Relaxed structures: Ti3Tc on amorphous HfSiO4

The learned potential PET-MAD made the oxide and the electrode by melting and quenching. DFT then relaxed the atoms toward forces of 0.1 eV/Å.

A periodic stack of oxide and electrode (Hf19O76Si19Tc18Ti54), relaxed in r2SCAN:
186
Lattice="10.5 0 0 0 10.5 0 0 0 25.4656" pbc="T T T"
O 6.667 7.048 0.039
O 6.76 2.81 0.195
O 5.637 9.418 0.36
O 0.963 1.267 0.492
Si 10.013 2.091 0.502
O 8.399 8.833 0.625
O 2.096 9.242 0.599
Hf 5.91 1.065 0.897
Si 6.855 8.432 0.867
O 3.83 6.786 1.144
Hf 10.274 8.455 1.072
O 3.853 1.094 1.54
O 0.435 6.667 1.574
O 5.818 5.213 1.788
O 9.406 2.188 2.014
Hf 2.09 0.093 2.087
O 7.317 0.395 2.071
Hf 7.222 3.946 2.073
O 8.887 5.024 2.113
Si 4.313 5.674 2.188
O 3.418 4.312 2.257
O 0.051 9.999 2.413
O 5.843 2.434 2.526
O 6.589 8.19 2.454
Si 9.921 6.095 2.715
O 9.084 7.546 2.867
Hf 3.962 2.585 2.961
Hf 8.949 0.51 3.183
O 2.929 9.359 3.395
Si 7.708 8.057 3.6
O 2.153 1.505 3.653
O 4.274 6.274 3.691
O 7.039 4.317 4.111
O 0.017 5.807 4.17
O 8.146 9.424 4.337
O 7.172 6.981 4.638
O 4.191 2.183 4.917
Si 2.833 8.956 4.954
O 9.402 1.028 5.072
Si 2.764 1.497 5.215
Si 6.892 5.492 5.16
Si 4.026 6.383 5.272
O 1.488 8.191 5.293
O 4.098 8.035 5.566
O 2.647 5.783 5.809
O 2.891 10.427 5.775
O 5.378 5.634 5.92
Hf 0.717 6.422 5.943
O 1.834 2.43 6.13
Hf 10.225 2.281 6.412
Ti 8.903 9.775 6.43
O 7.814 5.431 6.515
O 10.392 4.519 6.626
O 9.693 7.964 6.58
O 8.434 3.046 6.994
Si 8.992 4.593 7.598
Ti 5.54 8.395 7.757
Ti 5.652 0.765 7.956
Ti 6.223 5.345 7.997
Ti 8.398 7.212 7.998
Ti 2.86 10.274 8.027
Ti 2.454 2.581 8.18
Ti 0.156 8.677 8.392
Tc 0.225 0.72 8.455
Tc 7.509 9.586 8.729
Ti 7.943 2.41 8.801
Ti 0.69 5.941 9.581
Ti 3.865 6.468 9.643
Tc 4.381 1.805 9.659
Tc 2.285 8.736 9.841
Ti 0.139 2.986 10.045
Ti 8.48 5.037 9.98
Ti 6.4 7.042 9.964
Tc 2.636 4.075 10.11
Ti 4.635 9.456 10.114
Ti 5.756 4.026 10.327
Ti 9.316 0.294 10.383
Ti 1.874 0.821 10.45
Tc 9.296 7.709 10.382
Ti 6.498 0.997 10.779
Tc 8.452 2.906 11.366
Ti 7.46 9.043 11.65
Ti 2.174 7.115 11.775
Tc 4.635 5.217 12.071
Ti 0.14 9.068 12.086
Ti 3.895 2.237 12.152
Ti 1.716 4.17 12.214
Ti 7.318 5.735 12.354
Ti 10.162 6.125 12.417
Ti 5.056 7.765 12.367
Ti 2.817 9.98 12.68
Ti 0.405 1.246 12.766
Tc 5.438 0.372 12.969
Ti 6.573 3.119 12.951
Ti 8.172 0.937 13.148
Ti 9.538 3.6 13.505
Tc 8.399 7.694 13.477
Ti 3.419 5.857 13.941
Ti 1.122 7.808 14.459
Ti 1.924 2.556 14.561
Ti 6.196 6.125 14.605
Ti 0.968 5.074 14.693
Ti 6.544 9.308 14.663
Ti 9.42 9.475 14.757
Ti 4.673 3.633 14.863
Ti 3.803 8.58 14.878
Tc 1.459 10.249 14.884
Ti 4.094 0.796 15.153
Tc 7.914 4.029 15.383
Ti 9.215 6.363 15.39
Ti 9.732 1.645 15.57
Ti 6.654 1.773 15.68
Ti 4.42 6.395 16.414
Tc 0.146 3.811 16.704
Tc 5.322 9.509 16.673
Tc 8.209 0.199 16.791
Tc 1.808 1.352 16.843
Tc 3.149 3.968 16.762
Ti 6.338 4.402 17.137
Ti 1.657 5.903 17.183
Ti 10.409 9.695 17.39
Ti 3.044 9.861 17.517
Ti 4.607 2.158 17.634
Ti 8.115 2.582 17.962
O 5.781 6.245 17.978
Ti 9.175 5.051 18.057
Tc 10.235 1.561 18.535
O 5.958 8.782 18.743
Ti 1.738 2.957 18.768
Hf 6.81 0.086 19.105
O 2.139 6.113 19.187
Si 6.314 7.274 19.164
O 5.465 3.739 19.287
Hf 4.162 5.358 19.273
O 10.395 8.65 19.314
O 4.932 1.065 19.412
O 7.965 7.137 19.351
O 2.933 9.857 19.63
O 10.118 6.022 19.893
Si 9.428 7.526 19.941
O 7.344 2.065 19.963
Hf 0.944 10.351 20.104
O 5.411 6.679 20.347
Si 3.742 0.574 20.386
Si 1.169 5.584 20.359
O 1.045 3.959 20.529
Si 6.21 3.136 20.601
O 2.48 1.618 20.672
O 7.705 9.676 20.677
O 10.283 1.469 20.75
Hf 9.043 3.091 20.8
O 3.564 4.871 21.111
O 7.259 4.103 21.42
O 9.415 7.92 21.562
O 1.493 6.362 21.733
O 4.412 0.067 21.78
O 5.362 2.538 21.83
Si 8.123 8.938 22.013
Hf 1.427 2.727 22.268
O 1.228 9.453 22.353
O 10.042 3.852 22.558
O 7.161 7.868 22.68
O 8.118 2.017 22.779
Hf 3.371 5.557 22.913
Hf 0.584 7.567 23.121
O 8.69 9.976 23.095
Si 4.161 0.643 23.271
O 0.192 1.299 23.309
O 2.749 1.479 23.324
O 2.195 4.091 23.412
Si 9.083 0.972 23.522
Hf 6.455 3.076 23.526
O 5.229 4.702 23.571
O 4.678 7.141 23.631
Hf 6.531 6.348 23.731
Si 9.532 4.547 23.972
O 7.878 4.668 23.976
O 10.022 6.082 24
O 2.275 7.14 24.087
O 3.549 9.876 24.113
O 5.368 1.29 24.152
Hf 1.508 10.387 24.167
O 0.121 8.894 24.607
O 8.972 1.105 25.136
O 10.015 3.539 25.188
Hf 3.772 8.083 25.158

A periodic stack of oxide and electrode (Hf19O76Si19Tc18Ti54), relaxed in r2SCAN:
186
Lattice="10.5 0 0 0 10.5 0 0 0 25.1757" pbc="T T T"
O 1.613 6.919 0.127
O 5.101 0.069 0.328
O 3.404 4.624 0.316
O 9.071 0.79 0.416
O 1.145 3.276 0.454
O 2.505 9.8 0.496
O 7.357 8.135 0.734
Hf 5.492 8.623 0.781
O 3.442 1.989 0.991
Si 2.616 3.443 1.077
Hf 8.453 6.613 1.2
Hf 1.079 8.68 1.225
O 6.041 2.981 1.671
O 9.57 4.816 1.654
O 6.824 5.558 1.715
Si 9.497 0.821 1.979
Hf 5.168 1.311 2.099
O 4.23 7.772 2.08
O 9.956 7.561 2.335
O 0.277 10.356 2.271
O 6.022 9.84 2.528
O 9.779 2.265 2.585
Si 6.38 4.282 2.606
O 2.571 3.704 2.675
O 8.354 0.108 2.842
O 1.963 8.721 3.163
Si 3.439 8.085 3.41
Si 7.299 9.589 3.494
O 7.555 3.846 3.6
Hf 9.481 3.997 3.555
O 5.11 4.615 3.614
O 7.838 8.033 3.6
Si 9.399 7.521 3.907
O 5.129 1.532 3.994
O 1.815 1.53 4.092
Si 2.093 3.111 4.089
O 3.227 6.765 4.324
O 4.261 9.154 4.345
O 9.518 5.993 4.396
Hf 0.827 10.315 4.409
O 0.83 3.986 4.585
O 10.096 8.604 4.893
O 7.128 10.114 5.016
Si 4.764 4.154 5.115
O 3.285 3.4 5.229
Hf 6.136 1.181 5.817
O 5.927 3.317 5.841
O 9.085 3.524 5.798
Si 3.771 9.425 5.85
O 2.19 9.724 5.793
Si 3.308 6.573 5.914
O 4.52 5.469 6.124
Tc 9.078 10.185 6.316
O 1.836 6.229 6.439
Hf 10.403 4.951 6.523
O 4.553 0.13 6.56
O 3.966 7.957 6.611
Ti 9.88 1.941 6.838
Ti 7.48 3.63 7.128
Ti 2.216 2.602 7.176
Ti 10.121 8.265 7.437
Ti 1.367 10.326 7.562
Tc 7.58 1.365 8.099
Ti 5.439 5.811 8.177
Ti 1.768 6.213 8.448
Ti 8.391 6.152 8.512
Ti 7.581 9.393 8.463
Ti 4.179 0.79 8.606
Tc 1.011 3.866 8.818
Ti 4.002 8.382 8.797
Tc 9.93 0.243 9.022
Ti 9.085 3.227 9.332
Ti 3.67 3.656 9.335
Tc 1.471 8.597 9.452
Ti 1.58 1.527 9.839
Ti 6.256 2.494 9.957
Tc 6.753 4.994 10.033
Ti 3.717 6.255 10.304
Ti 6.45 7.516 10.284
Ti 9.396 8.448 10.289
Ti 10.292 5.556 10.413
Ti 5.759 10.233 10.576
Ti 8.38 0.667 10.947
Tc 3.971 1.862 11.12
Ti 3.028 9.835 11.064
Tc 0.339 10.174 11.596
Ti 10.268 2.564 11.711
Ti 2.108 4.07 11.675
Tc 8.604 6.657 11.835
Ti 1.353 7.42 11.761
Ti 5.024 4.357 11.92
Ti 8.03 4.019 12.08
Ti 4.464 7.873 12.258
Tc 6.373 1.699 12.465
Ti 1.878 1.203 12.72
Ti 7.096 9.138 12.796
Tc 6.267 6.172 12.98
Tc 9.457 8.714 13.156
Tc 4.358 10.457 13.158
Ti 10.351 5.504 13.265
Ti 8.848 1.355 13.784
Ti 2.728 5.966 13.823
Ti 3.979 2.791 13.875
Ti 2.437 8.964 13.963
Ti 1.028 3.046 14.309
Ti 6.724 3.548 14.361
Tc 0.399 0.038 14.776
Ti 6.043 0.589 14.829
Ti 7.902 6.502 14.751
Tc 0.418 7.523 14.813
Ti 5.356 8.14 14.788
Ti 9.215 3.947 15.199
Ti 5.034 5.38 15.225
Ti 8.445 9.458 15.379
Ti 2.724 1.102 15.47
Ti 2.714 4.115 16.074
Tc 2.943 6.881 16.149
Tc 4.008 9.591 16.171
Ti 7.703 1.909 16.297
Ti 10.492 1.589 16.452
Ti 0.386 5.973 16.493
Ti 1.238 9.048 16.637
Ti 5.128 2.611 16.858
Tc 5.743 7.177 17.03
Ti 7.212 4.673 17.091
Ti 6.105 9.867 17.257
Ti 4.526 5.411 18.015
Ti 3.62 8.023 18.227
O 0.407 1.122 18.405
O 0.792 9.1 18.586
O 10.094 6.242 18.738
O 4.96 2.065 18.917
O 0.016 3.664 18.916
O 7.951 4.55 19
O 2.341 2.23 19.415
Si 9.484 4.856 19.361
Si 0.17 10.384 19.52
Si 0.729 2.397 19.6
Hf 6.24 3.509 19.704
O 9.228 9.608 19.724
Si 3.761 1.661 19.937
Hf 0.675 7.519 19.886
O 4.892 4.91 20.017
O 2.704 7.971 20.123
O 3.725 0.115 20.35
O 10.264 1.379 20.542
O 1.559 5.707 20.749
Hf 3.605 6.198 20.848
O 1.149 10.036 20.872
O 9.641 4.928 20.996
O 4.16 2.583 21.239
O 1.064 3.149 21.326
O 7.401 7.554 21.398
O 6.913 10.403 21.429
O 7.077 3.463 21.542
Hf 8.517 9.172 21.457
Si 0.619 4.686 21.634
O 10.193 7.795 21.694
Hf 3.11 9.298 21.72
O 4.754 7.715 21.756
Hf 0.765 1.204 22.366
Si 6.219 7.459 22.492
O 3.472 4.798 22.57
Si 3.742 3.174 22.701
O 2.287 7.433 22.776
Si 6.266 10.389 22.898
O 9.462 10.447 22.882
O 4.63 10.48 22.933
O 2.051 10.308 23.13
O 0.608 5.046 23.217
O 6.269 5.991 23.176
O 2.544 2.236 23.313
Hf 6.681 4.037 23.316
O 6.562 8.826 23.429
O 9.964 2.176 23.636
Hf 0.316 7.312 23.636
O 5.022 2.975 23.667
O 7.209 0.944 23.771
Si 8.838 0.999 24.017
Hf 3.2 6.208 24.292
O 8.127 3.646 24.538
Hf 3.381 0.62 24.562
O 9.344 6.179 24.614
O 4.554 7.497 24.607
O 10.355 8.754 24.826
Hf 9.995 4.165 24.922

A periodic stack of oxide and electrode (Hf19O76Si19Tc18Ti54), relaxed in r2SCAN:
186
Lattice="10.5 0 0 0 10.5 0 0 0 25.5206" pbc="T T T"
O 5.3 9.925 0.122
Hf 0.861 2.533 0.157
O 3.074 5.703 0.284
O 9.431 2.335 0.515
Hf 9.823 6.833 0.557
Si 1.816 9.374 0.677
O 0.823 8.117 0.777
O 7.755 10.122 1.002
O 5.151 7.494 1.228
O 1.005 0.176 1.344
Si 4.773 9.06 1.395
O 8.364 7.531 1.54
O 3.167 9.164 1.576
O 10.42 5.436 1.79
O 1.854 2.872 1.871
O 7.187 3.242 1.893
Hf 4.049 6.036 1.877
O 4.312 3.893 2.284
Hf 7.847 9.048 2.72
O 5.584 9.505 2.745
O 4.007 1.441 2.82
Si 3.1 2.755 2.835
Si 5.907 3.771 2.756
Si 0.316 0.114 2.875
O 6.051 5.394 3.045
O 9.74 9.45 3.046
O 10.143 1.54 3.162
O 2.88 6.655 3.279
Si 10.149 5.462 3.364
Hf 8.386 2.256 3.5
O 7.453 0.549 3.57
O 8.565 5.252 3.68
O 1.518 10.391 3.936
Hf 5.39 0.633 4.012
O 6.035 2.812 4.042
O 0.349 4.172 4.019
O 0.322 6.779 4.045
Si 7.18 5.942 4.218
O 7.225 7.551 4.181
O 2.703 3.169 4.375
Si 1.875 6.828 4.536
Si 1.518 4.004 5.143
O 3.876 10.286 5.086
Si 2.325 9.838 5.195
O 2.151 8.207 5.341
O 8.384 2.592 5.403
O 6.728 5.119 5.545
O 2.117 5.517 5.498
O 5.953 1.044 5.925
Hf 6.513 3.083 6.33
O 0.727 3.468 6.434
Tc 7.225 8.18 6.37
O 1.976 10.422 6.67
Ti 7.252 10.317 6.989
Hf 4.098 0.704 7.2
Ti 9.437 2.433 7.185
Ti 7.129 6.008 7.386
Ti 10.139 4.973 7.729
Ti 2.176 8.641 7.923
Ti 9.241 8.13 7.958
O 5.63 2.229 8.084
Ti 3.101 5.62 8.132
Ti 5.193 8.537 8.179
Tc 1.929 3.408 8.433
Ti 1.25 0.849 8.516
Ti 7.552 3.252 8.812
Ti 8.933 0.559 9.31
Ti 6.025 0.691 9.34
Ti 4.446 3.271 9.264
Tc 7.293 8.441 9.308
Tc 0.76 6.211 9.437
Tc 0.705 8.787 9.636
Ti 5.585 5.835 9.688
Ti 8.526 5.839 9.842
Ti 3.345 10.145 9.898
Ti 10.261 3.172 9.98
Ti 3.244 7.401 10.288
Ti 2.397 4.733 10.654
Ti 2.622 2.067 11.042
Ti 7.24 3.629 11.107
Ti 0.405 0.274 11.195
Ti 8.971 8.418 11.22
Ti 5.725 9.013 11.151
Tc 5.028 1.451 11.67
Tc 6.7 6.689 11.721
Ti 7.483 0.771 11.776
Ti 4.744 4.394 12.045
Ti 10.433 5.539 11.971
Ti 1.237 8.226 12.407
Ti 3.419 10.022 12.618
Ti 9.499 2.602 12.765
Tc 1.355 3.514 12.974
Ti 4.28 7.29 12.952
Tc 8.992 9.864 13.157
Tc 0.984 0.735 13.35
Ti 7.899 5.138 13.293
Ti 6.552 2.729 13.505
Ti 2.47 5.506 13.652
Ti 6.851 8.041 13.663
Ti 3.612 2.158 13.821
Ti 9.67 7.371 14.013
Ti 5.687 0.142 14.469
Tc 2.159 7.679 14.746
Ti 5.346 5.435 14.843
Ti 8.556 1.173 14.93
Ti 0.081 4.633 14.962
Tc 2.957 10.081 15.001
Tc 0.162 9.627 15.229
Ti 0.997 1.816 15.402
Tc 2.951 3.663 15.659
Tc 8.026 6.579 15.671
Ti 4.865 8.167 15.727
Ti 7.57 3.961 15.834
Ti 7.953 9.118 15.808
Tc 5.545 2.426 15.938
Ti 3.615 1.116 16.622
Ti 2.463 6.064 16.634
Ti 0.139 7.833 16.633
Tc 9.439 2.852 17.011
Tc 4.879 4.696 17.043
Ti 6.916 0.893 17.186
Ti 9.8 0.389 17.273
Ti 9.456 5.316 17.48
Ti 1.389 3.464 17.566
Ti 6.627 6.265 17.593
Ti 7.496 3.601 18.617
O 1.921 5.123 18.605
Si 1.08 6.756 18.723
O 0.191 8.329 18.731
O 3.287 0.397 19.134
O 6.045 10.13 19.113
O 10.173 5.866 19.316
O 8.684 9.903 19.349
O 0.624 0.207 19.603
O 1.858 2.656 19.571
O 7.324 7.587 19.569
O 6.423 5.034 19.818
Si 7.272 9.181 19.77
Si 10.173 9.392 19.832
Si 4.516 10.003 19.807
Si 1.971 1.085 19.892
O 4.195 8.442 19.92
Hf 8.336 5.806 20.203
O 1.654 6.878 20.386
Hf 1.457 4.593 20.491
O 8.435 3.74 20.613
O 3.425 5.135 20.757
O 4.636 0.157 21.286
Hf 5.199 4.475 21.293
O 10.005 8.714 21.272
Hf 3.55 7.243 21.384
O 6.969 9.351 21.402
O 8.113 1.186 21.532
O 2.119 1.02 21.584
O 10.406 2.414 21.574
O 5.93 2.677 21.636
Si 8.797 2.603 21.686
O 10.492 5.497 21.814
O 5.304 6.37 22.02
O 2.187 8.816 21.979
Hf 6.298 0.906 22.281
O 1.975 3.568 22.349
Hf 0.662 7.452 22.296
O 7.895 6.282 22.372
Si 1.228 2.14 22.457
Hf 6.562 7.836 22.665
O 4.631 8.607 22.91
O 2.375 6.473 22.983
Hf 3.297 10.088 23.043
O 8.504 3.239 23.221
O 4.393 4.113 23.339
Hf 9.251 5.199 23.417
O 4.472 1.308 23.553
O 0.987 1.528 23.903
O 10.098 6.997 24.01
Hf 2.538 4.832 24.106
O 7.113 0.857 24.229
Si 4.457 2.763 24.313
O 7.197 8.713 24.285
O 0.623 4.296 24.645
O 2.316 9.715 24.708
O 3 2.938 25.018
O 5.758 2.99 25.223
O 8.38 5.003 25.228
Si 6.896 10.041 25.189
Hf 7.779 3.067 25.287

A periodic stack of oxide and electrode (Hf19O76Si19Tc18Ti54), relaxed in r2SCAN:
186
Lattice="10.5 0 0 0 10.5 0 0 0 25.6325" pbc="T T T"
O 5.217 5.295 0.044
Hf 3.237 5.043 0.114
O 8.697 1.623 0.362
Si 10.31 1.619 0.479
O 0.344 0.082 0.568
O 3.461 3.083 0.563
O 3.018 10.126 0.771
O 9.502 6.637 0.931
Hf 4.547 1.36 1.053
O 6.22 2.366 1.085
O 1.446 4.509 1.235
O 6.754 7.168 1.242
O 8.243 4.004 1.317
Si 7.77 2.484 1.374
O 9.031 9.097 1.641
Hf 0.835 6.309 1.754
O 3.152 6.275 1.752
O 0.261 2.228 1.939
Si 10.476 9.678 1.863
O 1.272 8.563 1.958
O 4.18 8.528 2.236
Si 2.817 9.317 2.178
Hf 8.155 5.718 2.265
Hf 2.285 3.075 2.443
O 5.832 0.145 2.46
O 3.353 1.475 2.603
O 8.1 1.677 2.859
O 9.991 5.571 3.157
O 3.61 4.258 3.341
Si 3.483 5.862 3.334
O 0.022 10.453 3.281
Hf 5.765 8.35 3.39
Si 6.801 0.824 3.581
O 7.681 7.311 3.672
O 2.535 9.893 3.701
O 7.305 4.646 3.794
O 1.918 6.162 3.918
O 4.779 6.633 3.889
Hf 10.078 1.894 4.016
O 1.042 3.359 4.063
O 7.286 9.93 4.33
O 6.336 1.898 4.663
O 10.084 7.901 4.858
O 4.831 9.215 4.852
Hf 0.44 5.088 4.987
Si 8.579 7.33 5.018
Si 3.547 10.121 5.04
O 9.252 3.427 5.12
Si 7.899 4.369 5.241
Hf 0.597 9.616 5.181
O 9.202 0.341 5.458
O 0.901 1.229 5.543
O 3.791 1.108 5.613
O 8.797 5.795 5.585
O 2.45 9.366 6.005
Si 7.803 9.97 6.024
O 7.727 8.214 6.092
O 1.56 4.306 6.442
O 6.942 3.972 6.481
O 6.346 0.095 6.647
Hf 5.776 2.107 6.617
Hf 2.38 2.417 6.607
O 4.196 3.305 6.989
Ti 10.211 0.82 7.352
Ti 2.646 9.538 7.967
Ti 4.395 7.121 8.179
Ti 7.658 7.754 8.263
Tc 5.376 9.432 8.314
Tc 8.042 0.071 8.353
Ti 1.337 4.74 8.363
Ti 10.206 8.729 8.393
Ti 6.975 4.512 8.641
Tc 1.946 7.312 8.733
Tc 9.65 5.904 8.813
Ti 9.521 3.213 8.943
Ti 4.123 3.484 8.944
Ti 1.596 2.054 9.412
Tc 6.688 2.2 9.5
Ti 4.089 0.773 9.602
Ti 9.418 0.791 10.162
Ti 1.346 9.872 10.241
Ti 5.984 7.06 10.317
Ti 6.551 9.93 10.356
Ti 3.726 8.626 10.511
Tc 8.898 8.588 10.51
Ti 3.385 5.857 10.576
Ti 0.702 7.115 10.733
Ti 8.471 5.917 10.937
Ti 0.454 4.184 11.11
Ti 8.127 3.153 11.438
Ti 5.65 4.495 11.369
Ti 3.05 3.247 11.682
Ti 5.511 1.822 11.881
Tc 0.301 1.83 12.011
Ti 2.837 0.485 12.198
Ti 10.357 9.789 12.444
Tc 5.167 9.725 12.471
Ti 7.942 0.588 12.604
Ti 7.571 8.359 12.647
Ti 4.857 7.102 12.851
Ti 2.173 8.305 12.921
Ti 1.977 5.48 13.202
Ti 10.03 7.048 13.255
Ti 7.205 5.674 13.533
Ti 9.703 4.235 13.642
Ti 4.534 4.48 13.948
Tc 1.658 3.023 13.962
Ti 6.972 2.916 14.114
Tc 9.336 1.691 14.32
Ti 4.053 1.774 14.469
Ti 1.333 0.392 14.62
Ti 3.828 9.561 14.591
Tc 6.505 0.427 14.71
Ti 9.067 9.568 14.965
Tc 1 8.197 15.074
Ti 6.24 8.286 15.146
Ti 3.474 6.898 15.356
Tc 8.638 6.903 15.357
Ti 0.522 5.498 15.622
Tc 5.83 5.578 15.75
Ti 0.326 2.7 16.131
Ti 2.854 4.042 16.141
Ti 8.388 4.351 16.08
Ti 8.024 1.405 16.443
Tc 2.76 1.327 16.485
Ti 5.605 3.201 16.589
Ti 5.09 0.185 16.915
Ti 2.39 9.309 17.039
Tc 7.642 9.285 17.038
Ti 10.172 7.78 17.161
Tc 4.782 8.088 17.182
Tc 2.067 6.703 17.479
Ti 7.227 6.92 17.462
Ti 4.437 5.577 17.954
Ti 0.79 4.737 18.332
O 5.201 3.695 18.509
O 8.755 7.89 18.631
O 5.751 1.12 19.077
O 7.578 9.935 19.411
O 10.212 10.062 19.534
Si 1.435 7.158 19.616
Si 5.539 2.666 19.72
Si 8.931 9.094 19.724
O 0.676 3.602 19.959
O 0.252 6.079 20.126
Si 6.211 10.427 20.128
O 5.099 9.239 20.264
O 6.872 3.132 20.525
O 4.329 2.466 20.732
Hf 2.367 2.733 20.706
O 1.615 8.23 20.826
O 2.016 0.802 20.859
O 9.19 8.583 21.248
Hf 0.714 9.954 21.249
O 2.96 4.711 21.281
O 6.617 0.429 21.582
Hf 0.025 4.705 21.613
O 4.181 7.043 21.616
Si 5.131 8.348 21.641
O 6.64 7.872 21.881
O 8.545 5.413 21.958
Si 4.009 5.514 22.181
Hf 7.175 3.777 22.329
O 1.255 3.053 22.458
O 5.452 4.847 22.479
O 9.31 3.14 22.617
Hf 8.356 7.3 22.597
O 10.431 0.64 22.723
O 0.659 6.099 22.881
O 4.746 9.397 22.858
Si 0.034 2.177 23.16
Hf 6.314 0.451 23.549
O 6.771 2.354 23.586
O 2.14 8.361 23.647
O 3.166 5.78 23.659
Si 1.756 6.792 23.808
O 9.504 8.04 24.024
O 7.173 6.819 24.432
Hf 3.67 9.255 24.588
O 7.353 9.732 24.659
O 4.669 0.573 24.761
O 0.363 2.31 24.766
O 4.766 7.806 25.174
O 1.609 6.496 25.385
Si 5.926 6.711 25.496
Hf 8.378 8.246 25.569

A periodic stack of oxide and electrode (Hf19O76Si19Tc18Ti54), relaxed in r2SCAN:
186
Lattice="10.5 0 0 0 10.5 0 0 0 26.1828" pbc="T T T"
O 1.401 9.793 0.115
Hf 8.17 6.052 0.166
O 10.108 2.759 0.341
O 4.314 8.309 0.353
O 6.788 4.673 0.481
Si 5.511 3.751 0.822
O 4.104 4.669 1.041
O 9.361 10.476 1.271
O 7.337 7.322 1.57
O 2.842 6.649 1.743
Hf 0.706 6.687 1.652
Hf 7.691 9.28 1.791
Si 1.647 9.929 1.751
Si 4.523 8.885 1.91
O 5.842 9.838 1.945
Hf 9.951 1.837 2.031
O 9.425 5.78 1.951
O 5.646 2.885 2.162
O 3.164 9.679 2.213
O 1.257 0.887 2.349
Si 3.085 5.131 2.295
O 0.748 8.665 2.287
O 1.546 4.652 2.416
O 8.07 2 2.593
O 4.783 7.71 2.98
Si 6.889 2.9 3.229
O 7.254 4.466 3.39
O 8.583 8.454 3.429
Hf 7.761 6.352 3.553
O 3.872 4.915 3.681
O 0.062 2.806 3.756
O 0.82 6.716 3.798
Hf 0.265 4.801 4.284
Hf 10.279 8.456 4.448
O 0.226 10.335 4.462
O 6.452 2.234 4.627
Hf 1.307 1.419 4.777
O 3.243 1.929 4.761
O 4.293 9.684 4.842
O 9.152 5.842 4.894
Hf 4.805 7.742 4.942
O 6.574 7.029 4.953
Si 3.412 4.896 5.253
O 1.911 4.294 5.418
O 3.412 6.452 5.704
Hf 4.877 2.139 5.772
O 4.554 4.124 6.08
O 9.479 8.485 6.189
Si 3.69 9.951 6.325
O 2.166 10.473 6.332
O 0.353 2.094 6.472
O 4.758 0.485 7.017
Tc 9.541 5.277 6.981
O 4.157 8.49 6.98
Ti 9.049 2.86 7.433
Ti 1.136 3.885 7.395
Ti 3.114 6.831 7.813
Ti 0.935 0.794 7.888
Ti 9.282 8.021 7.946
Ti 4.642 4.047 8.188
Ti 7.837 5.511 8.462
Ti 5.322 8.845 8.717
Ti 4.822 1.493 8.782
Si 1.388 8.645 8.755
Tc 0.439 6.424 9.043
Ti 7.739 0.339 9.342
Tc 2.35 2.438 9.267
Tc 7.378 8.233 9.697
Tc 9.971 1.559 9.77
Ti 9.926 4.114 9.756
Ti 2.325 5.106 9.847
Ti 5.178 5.984 9.782
Ti 6.94 3.234 9.998
Ti 2.431 0.211 10.28
Ti 3.282 8.018 10.303
Ti 10.137 9.592 10.273
Ti 4.218 3.32 10.889
Ti 5.501 0.157 10.971
Ti 8.578 6.641 11.069
Ti 1.19 2.662 11.519
Ti 0.803 7.416 11.506
Ti 5.644 7.908 11.575
Tc 8.504 4.137 11.945
Tc 0.668 5.136 11.935
Ti 8.752 1.724 11.966
Tc 3.418 6.176 12.015
Ti 8.017 9.539 12.082
Tc 0.524 0.282 12.401
Ti 6.127 5.134 12.534
Ti 3.337 1.367 12.701
Ti 6.015 2.353 12.706
Ti 2.632 8.98 12.848
Tc 4.947 9.748 13.323
Ti 3.139 4.11 13.367
Tc 7.09 7.78 13.53
Ti 9.338 6.102 13.797
Ti 10.476 8.793 13.835
Ti 0.199 3.384 13.984
Ti 6.857 0.292 14.25
Ti 4.369 6.838 14.226
Ti 1.623 6.202 14.321
Ti 8.004 3.381 14.377
Ti 9.207 0.728 14.672
Ti 1.39 0.906 14.699
Ti 5.218 3.914 15.227
Ti 6.979 6.078 15.184
Ti 4.258 1.059 15.264
Tc 2.636 9.271 15.288
Tc 8.481 8.769 15.429
Ti 5.589 8.831 15.761
Ti 2.17 3.308 16.04
Tc 9.795 4.716 15.986
Tc 6.673 2.074 16.132
Tc 0.579 7.414 16.089
Ti 10.089 2.197 16.552
Tc 3.224 5.327 16.633
Ti 0.034 9.732 16.919
Ti 8.643 7 17.123
Ti 3.065 8.012 17.08
Ti 7.645 10.492 17.074
Ti 7.698 4.144 17.207
Ti 5.385 6.331 17.195
Tc 4.776 0.076 17.369
Ti 2.376 0.685 17.507
Ti 4.55 2.515 17.675
Ti 0.975 5.615 17.714
O 9.894 9.484 18.855
O 8.216 7.261 19.122
O 7.86 4.38 19.248
O 5.387 6.077 19.177
Hf 3.606 5.078 19.281
O 2.039 1.195 19.499
O 3.938 3.068 19.674
Hf 0.082 0.713 19.76
Si 9.316 8.269 19.788
O 1.769 5.587 19.96
O 9.456 2.285 20.158
Si 8.856 3.735 20.374
Hf 6.91 5.859 20.434
O 0.048 7.425 20.371
Si 3.215 1.808 20.463
O 9.953 4.847 20.739
O 4.276 0.691 20.895
O 8.628 9.215 20.917
Si 0.559 6.014 20.976
O 6.085 8.915 21.458
O 7.716 3.894 21.59
O 0.426 10.491 21.597
O 5.383 5.684 21.74
O 2.437 2.283 21.799
O 7.85 6.928 21.816
Si 7.572 8.504 21.907
O 6.858 1.437 22.168
Hf 5.458 0.104 22.299
O 0.84 6.225 22.541
O 3.222 4.568 22.594
Si 7.067 2.918 22.77
Si 2.329 3.294 23.05
Si 4.761 4.947 23.022
Si 0.684 10.218 23.148
O 5.65 3.576 23.171
O 0.769 3.543 23.325
O 7.799 9.124 23.393
O 2.261 10.214 23.484
O 0.099 8.772 23.803
O 4.588 0.932 23.902
O 8.107 2.869 23.989
O 10.343 0.678 24.237
O 5.391 9.107 24.239
Hf 0.602 6.833 24.405
O 2.906 2.819 24.494
O 4.619 5.677 24.458
O 2.533 7.739 24.629
Hf 9.873 3.299 24.67
Si 6.897 8.638 24.673
O 9.563 5.276 24.945
O 7.139 7.089 24.994
Hf 3.453 9.647 24.954
Si 4.075 1.889 25.107
Hf 9.927 9.716 25.634
O 5.226 2.786 25.762
O 1.55 5.853 25.937
Hf 3.499 6.504 25.864
O 7.725 9.447 25.86
O 3.539 0.763 26.121
O 9.997 7.639 26.124
